Relaxed point defects in Zn5Al2S8 (I-4m2)

Each is one defect in a periodic cell, named by the atoms that it adds and removes. Nearby atoms may have rearranged, and its site needn't be the most stable one. Unless it was free, the lattice is the bulk crystal's, which may come from another functional.

Fe in place of one Zn atom (Al8FeS32Zn19, atomic moments summing to 3.7 μB), loosely relaxed in r2SCAN:
60
Lattice="-7.5631 7.5631 0 7.5631 7.5631 0 0 7.5631 -10.5246" pbc="T T T"
Zn 0 15.125 -10.521
Al -0.02 11.338 -10.446
Al 0 18.908 -10.435
S -1.954 11.338 -9.326
S 1.892 11.34 -9.302
S -1.933 18.903 -9.32
S 1.934 18.907 -9.322
S -5.629 15.127 -9.217
S -1.934 15.126 -9.213
S 1.95 15.134 -9.226
S 5.634 15.125 -9.216
Zn -1.791 9.55 -7.893
Zn 1.79 9.537 -7.882
Zn -5.761 13.141 -7.897
Zn -1.806 13.137 -7.898
Zn 5.771 13.138 -7.896
Fe 1.828 13.168 -7.9
Zn -1.79 17.112 -7.891
Zn 1.796 17.113 -7.895
S -3.781 9.416 -6.576
S 3.783 9.411 -6.576
S -3.781 13.27 -6.577
S 3.792 13.292 -6.573
S 0.005 5.705 -6.471
S -0.008 9.389 -6.458
S 0.005 13.234 -6.487
S 0.002 16.974 -6.467
Zn -3.777 11.342 -5.258
Al -0.003 11.324 -5.342
Zn 3.772 11.347 -5.268
Al -0.001 18.905 -5.349
Al -3.775 7.571 -5.168
Al 3.787 7.558 -5.18
S 1.857 7.561 -4.062
S -1.84 15.12 -4.072
S 1.85 15.13 -4.059
S -1.847 7.569 -4.049
S -5.713 11.344 -3.952
S 5.707 11.349 -3.956
S -1.85 11.344 -3.942
S 1.848 11.344 -3.947
Zn -1.979 5.771 -2.629
Zn 1.981 5.767 -2.632
Zn -5.573 9.36 -2.63
Zn -1.99 9.362 -2.619
Zn 1.99 9.356 -2.634
Zn 5.578 9.356 -2.647
Zn -1.982 13.334 -2.633
Zn 1.98 13.335 -2.631
S -0.002 1.925 -1.319
S 0 5.63 -1.313
S 0.004 9.496 -1.308
S -0.001 13.19 -1.317
S -3.783 5.638 -1.211
S 3.78 5.633 -1.211
S -3.788 9.505 -1.198
S 3.788 9.501 -1.22
Al -3.781 7.568 -0.091
Al 3.794 7.57 -0.102
Zn 0.001 15.122 -0.001

Fe in place of one Zn atom (Al8FeS32Zn19, charge +2, atomic moments summing to 3.8 μB), loosely relaxed in r2SCAN:
60
Lattice="-7.5631 7.5631 0 7.5631 7.5631 0 0 7.5631 -10.5246" pbc="T T T"
Al -0.026 11.354 -10.474
Al 0.008 18.907 -10.449
S -1.938 11.326 -9.312
S 1.904 11.365 -9.265
S -1.931 18.902 -9.316
S 1.938 18.909 -9.325
S -5.63 15.13 -9.217
S -1.929 15.129 -9.216
S 1.929 15.109 -9.201
S 5.628 15.114 -9.224
Zn -1.834 9.506 -7.895
Zn 1.825 9.481 -7.853
Zn -5.758 13.141 -7.893
Zn 5.792 13.142 -7.919
Zn -1.853 13.154 -7.929
Fe 1.838 13.172 -7.901
Zn -1.797 17.104 -7.893
Zn 1.8 17.149 -7.869
S -3.792 9.415 -6.568
S 3.792 9.411 -6.572
S -3.769 13.269 -6.578
S 3.762 13.263 -6.583
S -0.003 5.712 -6.473
S -0.012 9.396 -6.485
S 0.038 13.248 -6.53
S -0.001 16.97 -6.473
Zn -3.771 11.347 -5.257
Al 0.01 11.311 -5.323
Al -0.006 18.908 -5.339
Al -3.795 7.583 -5.164
Al 3.808 7.554 -5.183
Zn 3.778 11.311 -5.241
S -1.862 7.578 -4.064
S 1.873 7.569 -4.051
S -1.824 15.12 -4.072
S -5.711 11.349 -3.96
S -1.833 11.352 -3.958
S 1.839 15.135 -4.036
S 1.847 11.34 -3.946
S 5.707 11.355 -3.949
Zn -1.981 5.777 -2.642
Zn 1.978 5.752 -2.642
Zn -5.585 9.387 -2.625
Zn -1.986 9.374 -2.62
Zn 1.99 9.362 -2.617
Zn 5.584 9.359 -2.647
Zn -1.967 13.335 -2.637
Zn 1.96 13.32 -2.621
S -0.001 1.938 -1.306
S -0.002 5.636 -1.322
S 0.002 9.489 -1.311
S -0.003 13.199 -1.309
S 3.785 5.619 -1.224
S -3.784 5.651 -1.217
S -3.79 9.519 -1.202
S 3.791 9.49 -1.209
Al -3.784 7.584 -0.081
Al 3.799 7.551 -0.104
Zn -7.559 7.565 -0.001
Zn -0.02 7.562 -0.019

Fe in place of one Zn atom (Al8FeS32Zn19, charge -2, atomic moments summing to 2.1 μB), relaxed in r2SCAN:
60
Lattice="-7.5631 7.5631 0 7.5631 7.5631 0 0 7.5631 -10.5246" pbc="T T T"
Al 0.004 11.291 -10.477
Zn 0 15.125 -10.523
Al 0.003 18.965 -10.485
Fe 7.477 15.123 -10.42
S -1.92 11.343 -9.318
S 1.921 11.338 -9.313
S -5.692 15.116 -9.265
S -1.918 18.904 -9.321
S 1.921 18.905 -9.324
S -1.925 15.129 -9.216
S 1.933 15.124 -9.224
S 5.598 15.121 -9.208
Zn -1.789 9.508 -7.934
Zn 1.811 9.472 -7.95
Zn -1.788 13.144 -7.909
Zn 1.799 13.14 -7.904
Zn -5.752 13.195 -7.949
Zn 5.77 13.171 -7.932
Zn -1.778 17.112 -7.904
Zn 1.795 17.111 -7.909
S -3.789 9.417 -6.572
S 3.797 9.405 -6.577
S -3.77 13.281 -6.581
S 3.776 13.27 -6.574
S 0.007 5.703 -6.495
S 0.007 9.417 -6.496
S 0.002 13.263 -6.47
S 0.008 16.983 -6.467
Al 0.006 11.326 -5.359
Al 0.007 18.923 -5.359
Zn 3.787 11.335 -5.262
Zn -3.776 11.352 -5.261
Al -3.794 7.561 -5.18
Al 3.8 7.561 -5.177
S -1.856 7.564 -4.068
S 1.861 7.566 -4.068
S -1.84 11.34 -3.955
S 1.849 11.338 -3.959
S -5.714 11.355 -3.96
S 5.723 11.351 -3.957
S -1.857 15.13 -4.04
S 1.86 15.13 -4.046
Zn -1.984 5.769 -2.629
Zn 1.984 5.77 -2.634
Zn -5.638 9.353 -2.575
Zn -1.991 9.358 -2.628
Zn 1.991 9.362 -2.633
Zn 5.661 9.358 -2.572
Zn -1.913 13.339 -2.574
Zn 1.925 13.344 -2.576
S 0.012 1.86 -1.255
S 0 5.63 -1.321
S -0.001 9.495 -1.318
S 0.007 13.27 -1.266
S -3.781 5.645 -1.216
S 3.779 5.64 -1.222
S -3.785 9.484 -1.215
S 3.788 9.49 -1.225
Al -3.842 7.563 -0.059
Al 3.822 7.565 -0.087

Fe in place of one Zn atom (Al8FeS32Zn19, charge -1, atomic moments summing to 2.7 μB), relaxed in r2SCAN:
60
Lattice="-7.5631 7.5631 0 7.5631 7.5631 0 0 7.5631 -10.5246" pbc="T T T"
Fe 0.003 7.562 -10.52
Al 0.001 11.325 -10.452
Al 0.001 18.928 -10.464
S -1.927 11.344 -9.314
S 1.928 11.342 -9.315
S -1.924 18.903 -9.322
S 1.926 18.903 -9.324
S -5.63 15.125 -9.224
S -1.925 15.129 -9.214
S 1.928 15.128 -9.209
S 5.627 15.122 -9.229
Zn -1.801 9.509 -7.922
Zn 1.805 9.51 -7.918
Zn -1.8 13.141 -7.897
Zn 1.799 13.138 -7.897
Zn -5.759 13.173 -7.93
Zn 5.764 13.171 -7.929
Zn -1.79 17.116 -7.895
Zn 1.791 17.118 -7.895
S -3.788 9.41 -6.572
S 3.79 9.413 -6.567
S -3.779 13.273 -6.573
S 3.78 13.276 -6.578
S 0.001 5.704 -6.488
S -0.001 9.417 -6.485
S -0.002 13.266 -6.469
S -0.001 16.978 -6.464
Al 0.001 11.333 -5.354
Al 0.001 18.916 -5.356
Zn -3.783 11.342 -5.26
Zn 3.786 11.346 -5.26
Al -3.789 7.56 -5.173
Al 3.793 7.56 -5.173
S -1.852 7.565 -4.065
S 1.855 7.565 -4.065
S -1.849 11.339 -3.957
S 1.851 11.337 -3.958
S -5.717 11.354 -3.954
S 5.719 11.35 -3.953
S -1.853 15.128 -4.044
S 1.855 15.127 -4.046
Zn -1.985 5.772 -2.631
Zn 1.984 5.774 -2.629
Zn -5.616 9.365 -2.603
Zn -1.993 9.358 -2.63
Zn 1.99 9.357 -2.629
Zn 5.62 9.364 -2.599
Zn -1.948 13.327 -2.604
Zn 1.951 13.326 -2.605
S 0.003 1.93 -1.297
S -0.002 5.632 -1.321
S -0.002 9.483 -1.314
S 0.002 13.201 -1.306
S -3.78 5.64 -1.212
S 3.779 5.639 -1.212
S -3.784 9.49 -1.212
S 3.782 9.491 -1.214
Al -3.801 7.564 -0.072
Al 3.798 7.565 -0.075
Zn 0.002 7.556 -0.001

Fe in place of one Zn atom (Al8FeS32Zn19, charge +1, atomic moments summing to 4.4 μB), loosely relaxed in r2SCAN:
60
Lattice="-7.5631 7.5631 0 7.5631 7.5631 0 0 7.5631 -10.5246" pbc="T T T"
Al -0.04 11.36 -10.463
Al 0 18.908 -10.439
S -1.946 11.333 -9.316
S 1.896 11.375 -9.26
S -1.943 18.896 -9.333
S 1.936 18.903 -9.323
S -5.629 15.133 -9.22
S -1.933 15.137 -9.219
S 1.933 15.115 -9.207
S 5.627 15.12 -9.216
Zn -1.804 9.533 -7.892
Zn 1.814 9.491 -7.854
Zn -5.758 13.141 -7.894
Zn 5.799 13.128 -7.928
Zn -1.836 13.155 -7.935
Fe 1.846 13.182 -7.901
Zn -1.782 17.121 -7.894
Zn 1.792 17.146 -7.863
S -3.784 9.41 -6.572
S 3.795 9.402 -6.575
S -3.762 13.273 -6.578
S 3.769 13.266 -6.583
S -0.003 5.71 -6.472
S -0.006 9.397 -6.471
S 0.048 13.237 -6.53
S -0.004 16.968 -6.46
Zn -3.777 11.344 -5.258
Al 0.017 11.304 -5.324
Al -0.002 18.907 -5.348
Al -3.799 7.586 -5.153
Al 3.792 7.554 -5.167
Zn 3.777 11.304 -5.244
S -1.858 7.569 -4.065
S 1.853 7.568 -4.066
S -1.832 15.121 -4.065
S 1.827 15.124 -4.059
S -5.713 11.346 -3.956
S 5.707 11.348 -3.951
S -1.837 11.356 -3.959
S 1.854 11.347 -3.94
Zn -1.99 5.774 -2.635
Zn 1.989 5.771 -2.647
Zn 1.993 9.35 -2.626
Zn -5.577 9.365 -2.638
Zn -1.996 9.366 -2.627
Zn 5.578 9.358 -2.634
Zn -1.98 13.336 -2.625
Zn 1.982 13.341 -2.618
S 0.006 1.941 -1.301
S 0.004 5.636 -1.322
S 0 9.493 -1.313
S -0.002 13.193 -1.312
S -3.78 5.636 -1.203
S 3.775 5.617 -1.209
S -3.794 9.514 -1.202
S 3.783 9.496 -1.201
Al -3.783 7.574 -0.1
Al 3.809 7.552 -0.115
Zn -0.023 7.563 -0.02
Zn -0.001 15.123 -0.001

Fe in place of one Zn atom (Al8FeS32Zn19, charge +4), loosely relaxed in r2SCAN:
60
Lattice="-7.5631 7.5631 0 7.5631 7.5631 0 0 7.5631 -10.5246" pbc="T T T"
Al -0.08 11.399 -10.491
Al 0.013 18.899 -10.464
S -1.947 11.346 -9.284
S -1.933 18.893 -9.336
S 1.941 18.874 -9.318
S -5.637 15.132 -9.213
S 5.632 15.123 -9.21
S -1.932 15.158 -9.219
S 1.859 11.481 -9.112
S 1.928 15.002 -9.126
Zn 5.776 13.144 -7.963
Zn -1.919 13.206 -7.976
Zn -1.84 9.508 -7.887
Zn -5.766 13.127 -7.888
Fe 1.84 13.187 -7.914
Zn -1.799 17.114 -7.893
Zn 1.847 9.402 -7.79
Zn 1.794 17.137 -7.836
S 0.167 13.222 -6.666
S 3.64 13.256 -6.682
S -3.795 9.419 -6.578
S 3.807 9.408 -6.565
S -3.766 13.273 -6.573
S -0.041 5.696 -6.486
S -0.014 9.402 -6.481
S -0.017 16.977 -6.459
Zn -3.77 11.348 -5.26
Al 0.051 11.279 -5.29
Zn 3.766 11.308 -5.257
Al -0.018 18.91 -5.312
Al -3.855 7.592 -5.2
Al 3.804 7.553 -5.17
S -1.91 7.548 -4.106
S 1.865 7.559 -4.053
S -1.821 15.12 -4.051
S -5.709 11.348 -3.967
S -1.816 11.364 -3.981
S 5.679 11.359 -3.953
S 1.808 15.132 -4.038
S 1.871 11.347 -3.933
Zn 1.993 5.742 -2.657
Zn -1.985 5.765 -2.647
Zn 1.986 9.346 -2.611
Zn -5.614 9.405 -2.635
Zn -1.975 9.373 -2.648
Zn 5.585 9.369 -2.626
Zn -1.951 13.317 -2.615
Zn 1.961 13.323 -2.61
S 0.004 1.969 -1.268
S 0.01 5.646 -1.336
S 0.007 9.462 -1.305
S 0.006 13.199 -1.303
S 3.783 5.589 -1.217
S -3.781 5.663 -1.216
S -3.795 9.51 -1.226
S 3.782 9.469 -1.189
Al 3.822 7.515 -0.095
Al -3.79 7.591 -0.076
Zn 0.001 0.001 0
Zn -0.034 7.543 -0.015

Fe in place of one Zn atom (Al8FeS32Zn19, charge +3, atomic moments summing to 1.5 μB), loosely relaxed in r2SCAN:
60
Lattice="-7.5631 7.5631 0 7.5631 7.5631 0 0 7.5631 -10.5246" pbc="T T T"
Al -0.085 11.358 -10.507
Al -0.004 18.909 -10.445
S -1.98 11.316 -9.313
S -1.937 18.904 -9.285
S 1.936 18.907 -9.33
S 1.79 11.399 -9.192
S -5.633 15.126 -9.221
S -1.93 15.131 -9.221
S 1.947 15.122 -9.214
S 5.642 15.113 -9.205
Zn -1.904 13.166 -7.952
Zn -1.834 9.497 -7.884
Zn -5.746 13.142 -7.904
Fe 1.846 13.187 -7.907
Zn 5.736 13.16 -7.88
Zn -1.815 17.079 -7.886
Zn 1.81 17.126 -7.891
Zn 1.824 9.452 -7.848
S -3.791 9.424 -6.578
S 3.784 9.418 -6.572
S 0.051 13.122 -6.626
S -3.785 13.273 -6.57
S 3.755 13.292 -6.564
S 0.006 5.703 -6.487
S -0.011 9.369 -6.48
S 0.001 16.986 -6.483
Zn -3.767 11.342 -5.264
Al 0.014 11.259 -5.284
Zn 3.784 11.338 -5.256
Al -0.003 18.909 -5.315
Al -3.783 7.588 -5.176
Al 3.805 7.562 -5.189
S -1.85 7.595 -4.056
S -1.813 15.1 -4.091
S 1.88 7.568 -4.025
S -5.706 11.347 -3.954
S -1.842 11.349 -3.954
S 1.843 15.129 -4.041
S 1.861 11.348 -3.934
S 5.707 11.351 -3.949
Zn -1.985 5.783 -2.656
Zn 5.61 9.349 -2.676
Zn 1.972 5.734 -2.632
Zn -5.6 9.391 -2.638
Zn -1.99 9.378 -2.612
Zn 1.948 9.388 -2.602
Zn -1.958 13.328 -2.631
Zn 1.941 13.318 -2.612
S 0.001 1.939 -1.317
S -0.009 5.641 -1.331
S -0.013 9.487 -1.297
S -0.014 13.199 -1.296
S 3.789 5.637 -1.219
S -3.786 5.656 -1.233
S -3.806 9.517 -1.196
S 3.806 9.466 -1.245
Al -3.785 7.574 -0.079
Al 3.8 7.556 -0.06
Zn -0.001 0.009 -0.001
Zn 0.003 7.555 -0.001
